Relaxed surfaces of Rb2Mg3Mo6O16 (P-3m1)

Miller indices refer to the conventional cell with roughly a = 5.8 Å, c = 11.6 Å. A slab's termination, or an adsorbate's site, needn't be the most stable one. Unless it was free, the lattice is the bulk crystal's, which may come from another functional.

A (0001) slab (3 Mg, 6 Mo, 16 O and 2 Rb atoms), relaxed in r2SCAN:
27
Lattice="5.7887 0 0 -2.8944 5.0132 0 0 0 27.2955" pbc="T T F"
Rb 0 3.342 8.154
O 0 0 9.56
O 2.894 0.07 10.094
O 1.508 2.471 10.094
O 4.281 2.471 10.094
Mo 1.307 0.754 11.004
Mo 4.482 0.754 11.004
Mo 2.894 3.504 11.004
O 2.894 1.671 12.175
O 0 1.559 12.351
O -1.544 4.233 12.351
O 1.544 4.233 12.351
Mg 0 3.342 13.131
Mg 0 0 13.648
Mg 2.894 1.671 14.164
O 1.35 0.78 14.945
O 4.438 0.78 14.945
O 2.894 3.454 14.945
O 0 3.342 15.12
Mo 0 1.509 16.292
Mo -1.588 4.259 16.292
Mo 1.588 4.259 16.292
O -1.386 2.542 17.201
O 1.386 2.542 17.201
O 0 4.943 17.201
O 0 0 17.735
Rb 2.894 1.671 19.141

A (11-20) slab (12 Mg, 24 Mo, 64 O and 8 Rb atoms), relaxed in r2SCAN:
108
Lattice="10.0263 0 0 0 11.7358 0 0 0 27.7605" pbc="T T F"
O 1.136 0.442 7.939
O 8.89 11.294 7.939
O 7.248 2.279 8.094
O 2.779 9.457 8.094
Mo 9.09 1.387 8.154
Mo 0.936 10.349 8.154
O 0.211 2.754 8.477
O 9.815 8.982 8.477
Rb 2.866 5.52 8.736
Rb 7.161 6.216 8.736
Mg 1.791 1.789 9.363
Mg 8.235 9.946 9.363
O 3.72 1.421 9.521
O 6.307 10.315 9.521
O 5.215 4.037 9.578
O 4.811 7.699 9.578
Mg 5.013 0 9.698
O 8.383 1.348 9.938
Mo 6.832 2.694 9.878
Mo 3.195 9.042 9.878
O 1.644 10.388 9.938
O 8.045 4.049 10.443
O 1.981 7.686 10.443
O 2.525 3.504 10.735
O 7.501 8.232 10.735
Mo 4.422 2.74 10.762
Mo 5.605 8.996 10.762
O 5.905 1.309 10.943
O 4.121 10.427 10.943
O 0.802 1.441 11.066
O 9.224 10.294 11.066
Mo 9.227 2.67 11.279
Mo 0.8 9.066 11.279
Mg 0 0 12.266
O 5.01 3.577 12.341
Rb 6.859 5.727 12.298
Rb 3.168 6.009 12.298
O 5.016 8.159 12.341
O 3.419 1.554 12.409
O 6.608 10.182 12.409
Mg 6.767 0.414 12.465
O 8.521 1.259 12.531
Mo 1.597 2.696 12.502
O 0.092 4.109 12.505
O 9.934 7.627 12.505
Mo 8.43 9.04 12.502
O 1.506 10.477 12.531
Mg 3.259 11.321 12.465
O 0.887 1.264 13.738
Mo 9.408 2.651 13.741
O 2.624 3.651 13.728
O 7.402 8.084 13.728
Mo 0.618 9.085 13.741
O 9.139 10.472 13.738
O 5.9 1.264 14.023
Mo 4.395 2.651 14.02
O 7.638 3.651 14.033
O 2.389 8.084 14.033
Mo 5.631 9.085 14.02
O 4.126 10.472 14.023
O 3.507 1.259 15.229
O 6.519 10.477 15.229
Mg 1.754 0.414 15.296
Mo 6.61 2.696 15.259
O 5.106 4.109 15.255
O 4.921 7.627 15.255
Mo 3.417 9.04 15.259
Mg 8.272 11.321 15.296
O 8.432 1.554 15.352
O 10.023 3.577 15.42
O 0.003 8.159 15.42
O 1.594 10.182 15.352
Mg 5.013 0 15.495
Rb 1.846 5.727 15.463
Rb 8.181 6.009 15.463
Mo 4.214 2.67 16.481
Mo 5.813 9.066 16.481
O 5.815 1.441 16.694
O 4.211 10.294 16.694
O 0.892 1.309 16.817
O 9.134 10.427 16.817
Mo 9.435 2.74 16.999
O 7.538 3.504 17.026
O 2.488 8.232 17.026
Mo 0.591 8.996 16.999
O 3.032 4.049 17.317
O 6.994 7.686 17.317
O 3.369 1.348 17.823
O 6.657 10.388 17.823
Mo 1.818 2.694 17.882
Mo 8.208 9.042 17.882
Mg 0 0 18.063
O 8.733 1.421 18.239
O 0.202 4.037 18.182
O 9.825 7.699 18.182
O 1.293 10.315 18.239
Mg 6.804 1.789 18.397
Mg 3.222 9.946 18.397
Rb 7.879 5.52 19.024
Rb 2.148 6.216 19.024
O 5.225 2.754 19.283
O 4.802 8.982 19.283
Mo 4.077 1.387 19.606
Mo 5.949 10.349 19.606
O 2.234 2.279 19.666
O 7.792 9.457 19.666
O 6.15 0.442 19.821
O 3.877 11.294 19.821

A (10-11) slab (9 Mg, 18 Mo, 48 O and 6 Rb atoms), relaxed in r2SCAN:
81
Lattice="5.7887 0 0 2.8944 12.7617 0 0 0 29.3521" pbc="T T F"
O 5.789 5.735 7.938
O 2.894 8.192 8.035
O 5.789 8.217 8.256
O 2.894 5.186 8.491
Mo 1.548 6.812 8.503
Mo 4.241 6.812 8.503
Rb 5.789 3.15 8.855
Mg 5.789 10.029 8.907
O 1.343 0.42 9.145
O 4.446 0.42 9.145
O 4.206 10.538 9.839
O 7.371 10.538 9.839
Mo 2.894 12.259 9.781
Mg 2.894 9.04 9.966
O 4.223 7.466 10.337
O 7.355 7.466 10.337
Mo 2.894 5.859 10.418
Rb 2.894 2.024 10.73
O 1.488 4.576 10.949
O 4.301 4.576 10.949
Mg 5.789 7.773 11.458
O 5.789 12.128 11.62
O 2.894 12.68 11.709
Mo 4.192 10.995 11.884
Mo 7.386 10.995 11.884
O 2.894 9.441 12.009
O 5.789 9.574 12.21
O 2.894 6.179 12.537
O 5.789 6.308 12.72
Mo 1.304 4.738 12.903
Mo 4.485 4.738 12.903
O 5.789 3.129 13.018
O 2.894 3.617 13.154
Mg 2.894 8.006 13.342
O 4.41 11.141 13.803
O 7.167 11.141 13.803
Rb 2.894 0.972 13.938
Mo 5.789 9.871 14.395
O 4.432 8.352 14.491
O 7.145 8.352 14.491
Mg 5.789 6.854 14.676
O 1.357 5.355 14.861
O 4.432 5.355 14.861
Mo 5.789 3.836 14.957
Rb 2.894 12.736 15.415
O 1.379 2.567 15.549
O 4.41 2.567 15.549
Mg 2.894 5.701 16.01
O 2.894 10.091 16.198
O 5.789 10.578 16.334
Mo 4.485 8.97 16.449
Mo 7.092 8.97 16.449
O 5.789 7.4 16.632
O 2.894 7.528 16.815
O 5.789 4.133 17.142
O 2.894 4.267 17.343
Mo 1.597 2.713 17.468
Mo 4.192 2.713 17.468
O 2.894 1.027 17.643
O 5.789 1.579 17.732
Mg 5.789 5.934 17.894
O 4.301 9.131 18.403
O 7.277 9.131 18.403
Rb 2.894 11.683 18.622
Mo 2.894 7.849 18.934
O 1.566 6.241 19.015
O 4.223 6.241 19.015
Mg 2.894 4.667 19.386
O 1.582 3.169 19.513
O 4.206 3.169 19.513
Mo 2.894 1.449 19.571
O 1.552 0.526 20.207
O 4.237 0.526 20.207
Mg 5.789 3.679 20.445
Rb 5.789 10.557 20.497
Mo 4.241 6.896 20.849
Mo 7.337 6.896 20.849
O 2.894 8.522 20.861
O 5.789 5.49 21.096
O 2.894 5.515 21.317
O 5.789 7.972 21.414

A (10-12) slab (9 Mg, 18 Mo, 48 O and 6 Rb atoms), relaxed in r2SCAN:
81
Lattice="5.7887 0 0 0 15.4355 0 0 0 28.8166" pbc="T T F"
O 0 3.437 7.667
O 2.894 2.756 8.022
Rb 0 0.729 8.077
Mo 1.551 4.297 8.535
Mo 4.238 4.297 8.535
O 2.894 5.76 8.528
O 0 5.711 8.719
Mg 0 7.214 9.92
Mo 2.894 2.797 10.065
O 1.486 1.436 10.183
O 4.303 1.436 10.183
O 1.56 4.346 10.485
O 4.228 4.346 10.485
Mg 2.894 5.923 10.638
O 1.58 7.371 10.974
O 4.209 7.371 10.974
O 1.553 10.068 10.988
O 4.235 10.068 10.988
Mo 2.894 9.012 11.385
Rb 2.894 12.695 11.511
Mg 0 4.29 11.658
O 0 14.822 11.653
O 2.894 15.271 11.986
Mo 1.307 0.955 12.07
Mo 4.481 0.955 12.07
O 2.894 2.442 12.183
O 0 2.499 12.388
O 2.894 5.692 12.712
O 0 5.764 12.943
Rb 0 11.102 12.972
Mo 1.6 7.209 13.068
Mo 4.189 7.209 13.068
O 0 8.366 13.144
O 2.894 8.884 13.354
Mg 2.894 3.918 13.519
Mo 0 14.877 13.719
O 1.389 13.478 13.868
O 4.4 13.478 13.868
O 1.349 0.921 14.118
O 4.44 0.921 14.118
Mg 0 2.41 14.408
O 1.349 3.899 14.698
O 4.44 3.899 14.698
O 1.389 6.778 14.949
O 4.4 6.778 14.949
Mo 0 5.379 15.097
Mg 2.894 0.902 15.298
O 2.894 11.372 15.463
O 0 11.89 15.673
Mo 1.6 13.047 15.749
Mo 4.189 13.047 15.749
Rb 0 9.154 15.845
O 0 14.492 15.874
O 2.894 14.564 16.105
O 0 2.321 16.428
O 2.894 2.378 16.634
Mo 1.307 3.865 16.747
Mo 4.481 3.865 16.747
O 2.894 4.985 16.831
Mg 0 0.53 17.159
O 0 5.434 17.164
Rb 2.894 7.561 17.306
Mo 2.894 11.244 17.432
O 1.553 10.188 17.828
O 4.235 10.188 17.828
O 1.58 12.884 17.842
O 4.209 12.884 17.842
Mg 2.894 14.333 18.178
O 1.56 0.474 18.331
O 4.228 0.474 18.331
O 1.486 3.384 18.634
O 4.303 3.384 18.634
Mo 2.894 2.023 18.752
Mg 0 13.042 18.896
O 0 14.545 20.098
Mo 1.551 0.523 20.282
Mo 4.238 0.523 20.282
O 2.894 14.495 20.288
Rb 0 4.091 20.74
O 2.894 2.065 20.795
O 0 1.383 21.15

A (10-12) slab (15 Mg, 30 Mo, 80 O and 10 Rb atoms), relaxed in r2SCAN:
135
Lattice="5.7887 0 0 0 15.4355 0 0 0 36.4397" pbc="T T F"
O 0 3.326 7.67
O 2.894 2.654 8.031
Rb 0 0.618 8.13
Mo 1.554 4.208 8.511
Mo 4.234 4.208 8.511
O 2.894 5.673 8.471
O 0 5.623 8.67
Mg 0 7.142 9.849
Mo 2.894 2.734 10.074
O 1.484 1.383 10.217
O 4.304 1.383 10.217
O 1.562 4.298 10.457
O 4.227 4.298 10.457
Mg 2.894 5.901 10.569
O 1.581 7.365 10.888
O 4.208 7.365 10.888
O 1.55 10.088 10.996
O 4.238 10.088 10.996
Mo 2.894 9.017 11.335
Mg 0 4.246 11.628
Rb 2.894 12.664 11.659
O 0 14.777 11.739
O 2.894 15.242 12.041
Mo 1.305 0.923 12.114
Mo 4.484 0.923 12.114
O 2.894 2.417 12.193
O 0 2.472 12.398
O 2.894 5.686 12.639
O 0 5.752 12.868
Mo 1.597 7.206 12.978
Mo 4.192 7.206 12.978
Rb 0 11.124 13.018
O 0 8.363 13.068
O 2.894 8.869 13.304
Mg 2.894 3.926 13.486
Mo 0 14.869 13.817
O 1.388 13.487 13.988
O 4.401 13.487 13.988
O 1.35 0.929 14.153
O 4.438 0.929 14.153
Mg 0 2.413 14.423
O 1.352 3.908 14.671
O 4.437 3.908 14.671
O 1.381 6.776 14.858
O 4.408 6.776 14.858
Mo 0 5.393 15.036
Mg 2.894 0.944 15.335
O 2.894 11.505 15.557
Rb 0 9.196 15.802
O 0 11.94 15.818
Mo 1.59 13.084 15.903
Mo 4.199 13.084 15.903
O 0 14.564 15.967
O 2.894 14.63 16.179
O 0 2.368 16.448
O 2.894 2.433 16.65
Mo 1.308 3.913 16.72
Mo 4.481 3.913 16.72
O 2.894 5.062 16.806
Rb 2.894 7.845 16.873
O 0 5.485 17.1
Mg 0 0.615 17.291
Mo 2.894 11.622 17.628
O 1.515 10.24 17.817
O 4.273 10.24 17.817
O 1.537 13.109 17.95
O 4.252 13.109 17.95
Mg 2.894 14.589 18.22
O 1.537 0.634 18.49
O 4.252 0.634 18.49
O 1.515 3.503 18.622
O 4.273 3.503 18.622
Mo 2.894 2.121 18.811
Mg 0 13.128 19.149
O 0 8.258 19.339
Rb 2.894 5.898 19.567
O 2.894 8.681 19.634
Mo 1.308 9.83 19.72
Mo 4.481 9.83 19.72
O 2.894 11.31 19.79
O 0 11.375 19.992
O 2.894 14.548 20.261
Mo 1.59 0.659 20.537
Mo 4.199 0.659 20.537
O 0 14.614 20.473
O 0 1.803 20.622
Rb 0 4.547 20.638
O 2.894 2.238 20.883
Mg 2.894 12.799 21.104
Mo 0 8.35 21.404
O 1.381 6.967 21.582
O 4.408 6.967 21.582
O 1.352 9.835 21.768
O 4.437 9.835 21.768
Mg 0 11.33 22.017
O 1.35 12.814 22.286
O 4.438 12.814 22.286
O 1.388 0.256 22.451
O 4.401 0.256 22.451
Mo 0 14.309 22.623
Mg 2.894 9.817 22.953
O 2.894 4.874 23.135
Rb 0 2.619 23.422
O 0 5.38 23.371
Mo 1.597 6.537 23.462
Mo 4.192 6.537 23.462
O 0 7.991 23.571
O 2.894 8.057 23.801
O 0 11.271 24.042
O 2.894 11.326 24.247
Mo 1.305 12.82 24.325
Mo 4.484 12.82 24.325
O 2.894 13.937 24.399
O 0 14.401 24.701
Rb 2.894 1.079 24.781
Mg 0 9.497 24.812
Mo 2.894 4.726 25.105
O 1.55 3.655 25.444
O 4.238 3.655 25.444
O 1.581 6.378 25.552
O 4.208 6.378 25.552
Mg 2.894 7.842 25.87
O 1.562 9.445 25.983
O 4.227 9.445 25.983
O 1.484 12.36 26.223
O 4.304 12.36 26.223
Mo 2.894 11.009 26.365
Mg 0 6.601 26.59
O 0 8.12 27.769
Mo 1.554 9.535 27.928
Mo 4.234 9.535 27.928
O 2.894 8.07 27.969
Rb 0 13.125 28.31
O 2.894 11.089 28.408
O 0 10.417 28.77

A (11-21) slab (12 Mg, 24 Mo, 64 O and 8 Rb atoms), relaxed in r2SCAN:
108
Lattice="10.0263 0 0 5.0132 12.0874 0 0 0 27.0591" pbc="T T F"
Rb 3.464 6.562 7.479
O 0.652 1.071 8.132
O 9.785 7.82 8.225
O 5.634 1.192 8.292
O 3.632 3.858 8.253
O 4.51 8.865 8.431
O 7.8 2.955 8.701
Mo 9.281 1.823 8.948
Mo 8.373 8.887 8.887
O 11.341 10.128 8.92
Mg 13.261 10.424 8.899
Mo 4.386 2.462 9.026
O 6.811 10.182 8.997
O 8.096 0.358 9.123
Mg 10.086 11.584 9.233
O 7.101 7.633 9.386
Mg 6.726 12.059 9.38
O 3.467 0.819 9.645
O 12.348 7.677 9.763
Mo 10.613 8.623 9.882
Mo 6.627 1.835 9.957
Mo 5.507 8.705 9.962
O 10.112 2.927 10.246
O 9.128 10.102 10.22
Rb 8.091 5.298 10.312
Rb 12.008 4.961 10.479
O 5.238 3.313 10.604
O 14.061 10.024 10.625
O 4.845 6.947 10.856
O 5.822 0.277 10.956
O 0.975 0.299 11.227
O 9.971 7.369 11.172
Mo 4.356 1.614 11.419
Mo 13.425 8.251 11.398
O 7.709 2.386 11.487
Mo 9.519 1.599 11.597
O 11.581 9.314 11.73
O 6.486 9.447 11.661
O 2.68 2.459 11.789
Mg 8.259 10.286 11.952
Mg 5.025 10.77 12.156
Mg 11.817 11.226 12.216
O 12.358 6.906 12.464
O 13.574 12.07 12.469
O 3.451 0.067 12.612
O 7.33 6.863 12.559
Mo 5.614 7.876 12.612
Mo 10.694 7.75 12.947
Mo 1.637 1.177 12.955
O 5.078 2.069 13.146
O 4.129 9.149 13.106
O 9.151 9.104 13.241
O 10.164 2.583 13.309
Rb 6.848 4.136 13.356
Rb 3.178 4.486 13.703
O 9.889 6.039 13.751
O 5.889 11.605 13.819
O 4.949 6.553 13.913
O 10.911 11.561 13.953
Mo 9.359 0.872 14.112
Mo 8.389 7.445 14.104
Mo 4.412 0.746 14.447
O 6.575 8.555 14.448
O 2.696 1.76 14.5
O 7.694 1.716 14.595
O 11.492 8.64 14.59
Mg 13.249 9.484 14.843
Mg 10.015 9.94 14.903
Mg 6.781 10.423 15.107
O 7.346 6.163 15.271
O 13.485 11.396 15.329
O 8.553 11.263 15.398
Mo 10.534 7.023 15.462
O 12.344 6.236 15.572
Mo 5.67 7.009 15.641
Mo 6.628 0.371 15.661
O 9.051 8.323 15.832
O 10.082 1.254 15.887
O 4.204 8.345 16.103
O 5.182 1.675 16.203
O 11.005 10.685 16.434
O 4.789 5.309 16.455
Rb 8.045 3.662 16.58
Rb 1.935 3.325 16.748
O 9.941 5.695 16.813
O 5.911 10.607 16.839
Mo 3.399 6.787 17.102
Mo 9.532 12.004 17.097
Mo 9.439 0 17.177
O 7.705 0.945 17.296
O 6.559 7.803 17.414
O 2.925 0.989 17.673
Mg 8.314 8.651 17.68
Mg 4.953 9.125 17.827
O 11.957 8.264 17.936
Mo 5.64 6.16 18.033
Mo 10.772 6.799 18.111
O 8.228 10.528 18.062
O 13.725 10.581 18.139
Mg 11.805 10.285 18.16
Mo 6.666 11.823 18.172
O 12.253 5.667 18.358
O 10.53 11.845 18.629
O 10.267 0.803 18.834
O 6.394 4.765 18.807
O 4.392 7.431 18.767
O 9.375 7.551 18.927
Rb 6.562 2.06 19.58

A (10-13) slab (12 Mg, 24 Mo, 64 O and 8 Rb atoms), relaxed in r2SCAN with the first 54 atoms held:
108
Lattice="5.7887 0 0 2.8944 19.0766 0 0 0 32.0801" pbc="T T F"
O 4.408 18.141 13.248
O 7.17 18.141 13.248
Mo 2.894 0.453 13.342
O 5.789 6.786 13.397
O 2.894 6.809 13.604
Mg 5.789 4.9 13.874
O 1.542 1.854 13.956
O 4.247 1.854 13.956
Mo 1.306 8.251 13.961
Mo 4.483 8.251 13.961
Rb 5.789 13.569 14.118
O 2.894 9.356 14.276
O 2.894 15.885 14.37
Mg 2.894 3.268 14.498
O 5.789 9.726 14.626
O 5.789 16.255 14.72
Rb 2.894 12.042 14.878
O 1.542 4.681 15.04
O 4.247 4.681 15.04
Mo 4.2 17.36 15.035
Mo 7.377 17.36 15.035
Mg 5.789 1.635 15.122
O 5.789 18.802 15.392
O 2.894 18.825 15.599
Mo 2.894 6.082 15.654
O 1.513 7.471 15.748
O 4.275 7.471 15.748
O 4.275 14.189 16.332
O 7.302 14.189 16.332
Mo 2.894 15.577 16.426
O 2.894 2.834 16.481
O 5.789 2.857 16.688
Mg 2.894 0.948 16.958
Mo 1.589 4.299 17.045
Mo 4.2 4.299 17.045
O 4.247 16.979 17.04
O 7.331 16.979 17.04
Rb 2.894 9.617 17.202
O 5.789 5.404 17.36
O 5.789 11.933 17.454
Mg 2.894 18.392 17.582
O 2.894 5.774 17.71
O 2.894 12.303 17.804
Rb 5.789 8.09 17.962
O 1.352 0.729 18.124
O 4.436 0.729 18.124
Mo 4.483 13.408 18.119
Mo 7.094 13.408 18.119
Mg 5.789 16.759 18.206
O 2.894 14.85 18.476
Mo 5.789 2.13 18.738
O 5.789 14.873 18.683
O 1.381 3.518 18.832
O 4.408 3.518 18.832
Rb 2.894 2.685 7.99
O 2.894 5.413 8.031
O 5.789 4.686 8.259
Mo 1.337 6.126 9.023
Mo 4.451 6.126 9.023
O 5.789 7.571 9.26
O 2.894 7.485 9.429
O 1.412 3.039 10.168
O 4.377 3.039 10.168
Mo 5.789 4.378 10.284
O 1.335 5.845 10.948
O 4.454 5.845 10.948
Mg 2.894 8.745 10.878
Rb 2.894 17.562 11.183
O 2.894 0.75 11.286
Mg 5.789 7.384 11.386
O 5.789 1.126 11.645
O 4.468 8.766 11.943
O 7.11 8.766 11.943
Mo 1.588 2.222 11.95
Mo 4.2 2.222 11.95
Mg 2.894 5.579 12.099
O 5.789 3.675 12.304
O 2.894 3.694 12.518
Mo 5.789 10.304 12.721
O 4.44 11.427 12.669
O 7.138 11.427 12.669
O 4.44 10.233 19.411
O 7.138 10.233 19.411
Mo 5.789 11.356 19.359
O 2.894 17.966 19.562
O 5.789 17.985 19.776
Mg 2.894 16.08 19.981
Mo 1.306 0.36 20.13
Mo 4.483 0.36 20.13
O 4.468 12.893 20.137
O 7.11 12.893 20.137
O 2.894 1.457 20.435
Mg 5.789 14.275 20.694
O 5.789 1.832 20.794
Rb 2.894 4.097 20.897
O 4.454 15.814 21.132
O 7.124 15.814 21.132
Mg 2.894 12.914 21.202
Mo 5.789 17.281 21.796
O 4.377 18.621 21.912
O 7.201 18.621 21.912
O 2.894 14.175 22.651
O 5.789 14.089 22.82
Mo 4.451 15.533 23.057
Mo 7.126 15.533 23.057
O 5.789 16.973 23.821
O 2.894 16.247 24.049
Rb 2.894 18.974 24.09
